Relaxed crystal structures

BaCaSi (Pnma), relaxed in LAK:
{"group": "Pnma", "cell": {"a": 8.584, "b": 5.086, "c": 9.159}, "sites": [["Ba", "4c", 0.0261, 0.25, 0.1782], ["Ca", "4c", 0.1416, 0.25, 0.5747], ["Si", "4c", 0.2822, 0.25, 0.8932]]}

BaSi2 (Pnma), relaxed in LAK:
{"group": "Pnma", "cell": {"a": 9.092, "b": 6.831, "c": 11.735}, "sites": [["Ba", "4c", 0.0134, 0.25, 0.6935], ["Ba", "4c", 0.8443, 0.25, 0.0951], ["Si", "4c", 0.414, 0.25, 0.0881], ["Si", "4c", 0.2008, 0.25, 0.9677], ["Si", "8d", 0.1975, 0.0754, 0.1432]]}

BaCaSi4 (Pnma), relaxed in LAK:
{"group": "Pnma", "cell": {"a": 8.61, "b": 6.601, "c": 11.207}, "sites": [["Ca", "4c", 0.0056, 0.25, 0.7031], ["Ba", "4c", 0.8445, 0.25, 0.0953], ["Si", "4c", 0.4362, 0.25, 0.0771], ["Si", "4c", 0.206, 0.25, 0.9589], ["Si", "8d", 0.2114, 0.0682, 0.1425]]}

BaSi2 (P42/nmc), relaxed in LAK:
{"group": "P4_2/nmc", "origin": 1, "cell": {"a": 6.688, "c": 10.13}, "sites": [["Ba", "4d", 0, 0.5, 0.3408], ["Si", "8g", 0, 0.1746, 0.0865]]}

BaSi2 (P21/m), relaxed in LAK:
{"group": "P2_1/m", "cell": {"a": 8.991, "b": 6.619, "c": 6.613, "beta": 93.86}, "sites": [["Ba", "2e", 0.4823, 0.25, 0.7127], ["Ba", "2e", 0.8731, 0.25, 0.237], ["Si", "2e", 0.4297, 0.25, 0.2167], ["Si", "2e", 0.1991, 0.25, 1.0223], ["Si", "4f", 0.2245, 0.0691, 0.3397]]}

BaSi2 (Pbcm), relaxed in LAK:
{"group": "Pbcm", "cell": {"a": 8.831, "b": 9.056, "c": 9.728}, "sites": [["Ba", "4c", 0.0356, 0.25, 0], ["Ba", "4d", 0.3687, 0.5709, 0.25], ["Si", "4d", 0.0607, 0.0086, 0.25], ["Si", "4d", 0.2734, 0.1729, 0.25], ["Si", "8e", 0.2827, 0.5534, 0.6246]]}

Ca2Si (Fm-3m), relaxed in LAK:
{"group": "Fm-3m", "cell": {"a": 7.152}, "sites": [["Si", "4a", 0, 0, 0], ["Ca", "8c", 0.25, 0.25, 0.25]]}
